Relaxed structures: Pm-3m ScPd3(100) on Pnma CaZrO3(010)

2 cells of ScPd3(100) on 1 of CaZrO3(010), with [01-1] along [001]; the film is strained by +2.8% and −0.7% in the plane and −1.0% along its normal. The learned potential PET-MAD placed the film on the substrate, for up to three pairs of terminations. DFT then relaxed up to 6 Å on each side of the interface, with the rest of the substrate held and the rest of the film rigid, and the same atoms of each slab alone.

The interface (10 Ca, 30 O, 18 Pd, 6 Sc and 10 Zr atoms), relaxed in r2SCAN+rVV10:
74
Lattice="5.572 0 0 0 5.7655 0 0 0 43.2" pbc="T T F"
O 3.321 2.58 6.568
O 5.037 5.459 6.568
Ca 2.929 0.346 6.747
Ca 5.432 3.229 6.748
O 1.045 1.763 8.088
O 1.741 4.645 8.086
Zr 0.021 0.01 8.504
Zr 2.767 2.892 8.504
O 3.823 1.065 8.927
O 4.538 3.946 8.924
O 0.596 0.247 10.546
O 2.19 3.131 10.546
Ca 5.514 2.579 10.552
Ca 2.843 5.461 10.552
O 3.882 1.151 12.076
O 4.475 4.034 12.076
Zr 0 0 12.53
Zr 2.786 2.883 12.53
O 1.096 1.732 12.984
O 1.69 4.615 12.984
Ca 2.711 0.302 14.53
O 3.383 2.644 14.53
Ca 0.075 3.185 14.53
O 4.975 5.527 14.53
O 1.096 1.732 16.075
O 1.69 4.615 16.075
Zr 0 0 16.529
Zr 2.786 2.883 16.529
O 3.882 1.151 16.983
O 4.475 4.034 16.983
O 0.597 0.239 18.529
Ca 5.497 2.581 18.529
O 2.189 3.122 18.529
Ca 2.861 5.464 18.529
O 3.889 1.152 20.061
O 4.469 4.034 20.061
Zr 2.785 2.875 20.521
Zr 0.001 5.757 20.521
O 1.099 1.724 20.97
O 1.687 4.606 20.97
Ca 2.701 0.289 22.54
O 3.414 2.619 22.53
Ca 0.085 3.172 22.541
O 4.944 5.501 22.53
O 1.152 1.615 23.951
O 1.634 4.498 23.951
Zr 0.007 0.021 24.479
Zr 2.779 2.904 24.479
O 3.663 0.873 24.871
O 4.696 3.755 24.87
Sc 2.971 0.389 26.727
Sc 5.388 3.271 26.726
Pd 0.195 0.333 27.099
Pd 2.591 3.217 27.099
Pd 4.182 1.786 28.785
Pd 4.176 4.669 28.785
Pd 1.396 1.78 28.953
Pd 1.39 4.663 28.953
Pd 5.528 0.35 30.826
Pd 2.831 3.233 30.826
Sc 2.78 0.346 30.852
Sc 0.006 3.229 30.853
Pd 1.393 1.791 32.762
Pd 4.179 1.79 32.763
Pd 1.393 4.673 32.763
Pd 4.179 4.674 32.762
Pd 0.001 0.35 34.698
Pd 2.787 3.233 34.698
Sc 2.789 0.35 34.775
Sc 0.003 3.233 34.775
Pd 1.395 1.791 36.6
Pd 4.181 1.791 36.599
Pd 1.395 4.673 36.599
Pd 4.181 4.674 36.6

The slab of Pnma CaZrO3(010) alone (10 Ca, 30 O and 10 Zr atoms), relaxed in r2SCAN+rVV10:
50
Lattice="5.572 0 0 0 5.7655 0 0 0 32" pbc="T T F"
O 3.321 2.58 6.852
O 5.037 5.459 6.852
Ca 2.929 0.346 7.031
Ca 5.432 3.229 7.032
O 1.045 1.763 8.372
O 1.741 4.645 8.37
Zr 0.021 0.01 8.787
Zr 2.767 2.892 8.787
O 3.823 1.065 9.211
O 4.538 3.946 9.208
O 0.596 0.247 10.83
Ca 5.514 2.579 10.835
O 2.19 3.131 10.83
Ca 2.843 5.461 10.836
O 3.882 1.151 12.36
O 4.475 4.034 12.36
Zr 0 0 12.814
Zr 2.786 2.883 12.814
O 1.096 1.732 13.268
O 1.69 4.615 13.268
Ca 2.711 0.302 14.814
O 3.383 2.644 14.814
Ca 0.075 3.185 14.814
O 4.975 5.527 14.814
O 1.096 1.732 16.359
O 1.69 4.615 16.359
Zr 0 0 16.813
Zr 2.786 2.883 16.813
O 3.882 1.151 17.267
O 4.475 4.034 17.267
O 0.597 0.239 18.813
Ca 5.497 2.581 18.813
O 2.189 3.122 18.813
Ca 2.861 5.464 18.813
O 3.916 1.182 20.313
O 4.442 4.064 20.313
Zr 2.785 2.865 20.794
Zr 0.001 5.747 20.794
O 1.117 1.708 21.287
O 1.669 4.59 21.287
O 3.418 2.655 22.805
O 4.94 5.538 22.805
Ca 2.633 0.246 22.932
Ca 0.152 3.129 22.932
O 1.202 1.566 24.357
O 1.584 4.449 24.358
Zr 5.445 0.004 24.716
Zr 2.912 2.887 24.715
O 3.86 1.113 25.16
O 4.497 3.996 25.158

The strained slab of Pm-3m ScPd3(100) alone (18 Pd and 6 Sc atoms), relaxed in r2SCAN+rVV10:
24
Lattice="5.572 0 0 0 5.7655 0 0 0 23.04" pbc="T T F"
Pd 5.568 0.3 6.693
Pd 2.783 3.182 6.693
Sc 2.783 0.299 6.789
Sc 5.568 3.182 6.789
Pd 1.389 1.741 8.59
Pd 4.175 1.741 8.59
Pd 1.389 4.624 8.59
Pd 4.175 4.624 8.59
Sc 2.782 0.299 10.602
Pd 5.568 0.299 10.565
Pd 2.782 3.182 10.565
Sc 5.568 3.182 10.602
Pd 1.389 1.742 12.501
Pd 4.175 1.74 12.501
Pd 1.389 4.623 12.501
Pd 4.175 4.625 12.501
Pd 5.569 0.3 14.437
Pd 2.783 3.183 14.437
Sc 2.785 0.3 14.513
Sc 5.571 3.183 14.513
Pd 1.391 1.742 16.338
Pd 4.176 1.741 16.338
Pd 1.39 4.624 16.338
Pd 4.177 4.625 16.338

The interface (10 Ca, 30 O, 18 Pd, 6 Sc and 10 Zr atoms), relaxed in r2SCAN+rVV10:
74
Lattice="5.572 0 0 0 5.7655 0 0 0 44.8" pbc="T T F"
O 3.847 1.101 7.236
O 4.512 3.982 7.234
Zr 5.446 0.007 7.66
Zr 2.91 2.891 7.66
O 1.19 1.575 8.015
O 1.596 4.459 8.015
Ca 2.647 0.253 9.455
Ca 0.138 3.135 9.456
O 3.409 2.646 9.572
O 4.949 5.529 9.572
O 1.104 1.714 11.095
O 1.682 4.597 11.095
Zr 2.782 2.864 11.579
Zr 0.004 5.747 11.58
O 3.882 1.151 12.023
O 4.475 4.034 12.023
O 0.597 0.239 13.569
Ca 5.497 2.581 13.569
O 2.189 3.122 13.569
Ca 2.861 5.464 13.569
O 3.882 1.151 15.114
O 4.475 4.034 15.114
Zr 0 0 15.568
Zr 2.786 2.883 15.568
O 1.096 1.732 16.023
O 1.69 4.615 16.023
Ca 2.711 0.302 17.568
O 3.383 2.644 17.568
Ca 0.075 3.185 17.568
O 4.975 5.527 17.568
O 1.096 1.732 19.113
O 1.69 4.615 19.113
Zr 0 0 19.568
Zr 2.786 2.883 19.568
O 3.882 1.151 20.022
O 4.475 4.034 20.022
O 0.588 0.242 21.557
Ca 5.508 2.587 21.57
O 2.197 3.125 21.557
Ca 2.849 5.47 21.569
O 3.858 1.129 23.178
O 4.498 4.011 23.178
Zr 0.027 0.014 23.573
Zr 2.757 2.896 23.573
O 1.05 1.779 23.921
O 1.734 4.661 23.921
Ca 2.858 0.293 25.38
Ca 5.498 3.176 25.38
O 3.206 2.68 25.606
O 5.149 5.562 25.605
Sc 2.865 2.845 27.655
Sc 5.489 5.728 27.655
Pd 0.105 2.822 28.008
Pd 2.678 5.705 28.008
Pd 4.174 1.387 29.71
Pd 4.18 4.27 29.71
Pd 1.394 1.386 29.815
Pd 1.388 4.269 29.815
Sc 2.781 2.829 31.737
Pd 5.543 2.826 31.718
Sc 0.001 5.712 31.737
Pd 2.811 5.709 31.718
Pd 1.391 1.386 33.652
Pd 4.177 1.387 33.651
Pd 1.391 4.27 33.651
Pd 4.177 4.269 33.652
Pd 5.571 2.829 35.587
Pd 2.785 5.712 35.587
Sc 2.786 2.829 35.664
Sc 0.001 5.711 35.664
Pd 1.392 1.387 37.489
Pd 4.179 1.387 37.489
Pd 1.393 4.27 37.489
Pd 4.178 4.27 37.489

The slab of Pnma CaZrO3(010) alone (10 Ca, 30 O and 10 Zr atoms), relaxed in r2SCAN+rVV10:
50
Lattice="5.572 0 0 0 5.7655 0 0 0 32" pbc="T T F"
O 3.847 1.101 6.854
O 4.512 3.982 6.852
Zr 5.446 0.007 7.278
Zr 2.91 2.891 7.277
O 1.19 1.575 7.633
O 1.596 4.459 7.633
Ca 2.647 0.253 9.073
Ca 0.138 3.135 9.074
O 3.409 2.646 9.19
O 4.949 5.529 9.19
O 1.104 1.714 10.713
O 1.682 4.597 10.713
Zr 2.782 2.864 11.197
Zr 0.004 5.747 11.198
O 3.882 1.151 11.641
O 4.475 4.034 11.641
O 0.597 0.239 13.187
Ca 5.497 2.581 13.187
O 2.189 3.122 13.187
Ca 2.861 5.464 13.187
O 3.882 1.151 14.732
O 4.475 4.034 14.732
Zr 0 0 15.186
Zr 2.786 2.883 15.186
O 1.096 1.732 15.64
O 1.69 4.615 15.64
Ca 2.711 0.302 17.186
O 3.383 2.644 17.186
Ca 0.075 3.185 17.186
O 4.975 5.527 17.186
O 1.096 1.732 18.731
O 1.69 4.615 18.731
Zr 0 0 19.186
Zr 2.786 2.883 19.186
O 3.882 1.151 19.64
O 4.475 4.034 19.64
O 0.597 0.243 21.177
Ca 5.51 2.579 21.163
O 2.189 3.126 21.176
Ca 2.848 5.462 21.163
O 3.824 1.072 22.785
O 4.533 3.954 22.785
Zr 0.018 0.015 23.211
Zr 2.767 2.898 23.211
O 1.044 1.77 23.631
O 1.741 4.652 23.631
Ca 2.923 0.354 24.965
Ca 5.434 3.237 24.965
O 3.326 2.582 25.143
O 5.031 5.465 25.143

The interface (10 Ca, 30 O, 18 Pd, 6 Sc and 10 Zr atoms), relaxed in r2SCAN+rVV10:
74
Lattice="5.572 0 0 0 5.7655 0 0 0 43.2" pbc="T T F"
O 3.321 2.58 6.633
O 5.037 5.459 6.633
Ca 2.929 0.346 6.812
Ca 5.432 3.229 6.813
O 1.045 1.763 8.153
O 1.741 4.645 8.151
Zr 0.021 0.01 8.569
Zr 2.767 2.892 8.569
O 3.823 1.065 8.992
O 4.538 3.946 8.989
O 0.596 0.247 10.611
Ca 5.514 2.579 10.617
O 2.19 3.131 10.611
Ca 2.843 5.461 10.617
O 3.882 1.151 12.141
O 4.475 4.034 12.141
Zr 0 0 12.595
Zr 2.786 2.883 12.595
O 1.096 1.732 13.049
O 1.69 4.615 13.049
Ca 2.711 0.302 14.595
O 3.383 2.644 14.595
Ca 0.075 3.185 14.595
O 4.975 5.527 14.595
O 1.096 1.732 16.14
O 1.69 4.615 16.14
Zr 0 0 16.595
Zr 2.786 2.883 16.595
O 3.882 1.151 17.049
O 4.475 4.034 17.049
O 0.597 0.239 18.594
Ca 5.497 2.581 18.594
O 2.189 3.122 18.594
Ca 2.861 5.464 18.594
O 3.892 1.157 20.127
O 4.465 4.039 20.127
Zr 2.776 2.869 20.581
Zr 0.009 5.752 20.581
O 1.088 1.733 21.043
O 1.697 4.616 21.044
O 3.362 2.645 22.59
O 4.994 5.528 22.589
Ca 2.706 0.261 22.652
Ca 0.078 3.144 22.651
O 1.166 1.599 24.102
O 1.616 4.481 24.102
Zr 2.817 2.873 24.541
Zr 5.537 5.755 24.542
O 3.808 1.032 24.794
O 4.546 3.915 24.794
Pd 4.051 1.312 26.934
Pd 1.285 1.521 26.901
Pd 4.293 4.194 26.934
Pd 1.487 4.404 26.901
Sc 0.001 2.855 28.827
Sc 2.77 5.738 28.827
Pd 2.792 2.857 28.871
Pd 5.552 5.74 28.871
Pd 1.386 1.413 30.802
Pd 4.172 1.412 30.803
Pd 1.385 4.296 30.802
Pd 4.171 4.295 30.803
Pd 2.778 2.854 32.742
Sc 5.565 2.852 32.717
Sc 2.779 5.735 32.717
Pd 5.564 5.737 32.742
Pd 1.385 1.412 34.714
Pd 4.171 1.412 34.715
Pd 1.385 4.295 34.715
Pd 4.171 4.295 34.714
Pd 2.777 2.852 36.607
Sc 5.567 2.853 36.599
Sc 2.781 5.735 36.599
Pd 5.563 5.735 36.607

The strained slab of Pm-3m ScPd3(100) alone (18 Pd and 6 Sc atoms), relaxed in r2SCAN+rVV10:
24
Lattice="5.572 0 0 0 5.7655 0 0 0 23.04" pbc="T T F"
Pd 1.378 1.377 6.696
Pd 4.164 1.377 6.696
Pd 1.378 4.26 6.696
Pd 4.164 4.26 6.696
Pd 2.771 2.818 8.597
Sc 5.557 2.818 8.566
Sc 2.771 5.701 8.566
Pd 5.557 5.701 8.597
Pd 1.378 1.377 10.534
Pd 4.164 1.377 10.534
Pd 1.378 4.26 10.534
Pd 4.164 4.26 10.534
Sc 5.557 2.817 12.447
Sc 2.771 5.7 12.447
Pd 2.77 2.819 12.472
Pd 5.556 5.702 12.472
Pd 1.377 1.376 14.444
Pd 4.163 1.377 14.445
Pd 1.377 4.26 14.445
Pd 4.163 4.259 14.444
Pd 2.769 2.817 16.337
Sc 5.559 2.817 16.329
Sc 2.773 5.7 16.329
Pd 5.555 5.7 16.337
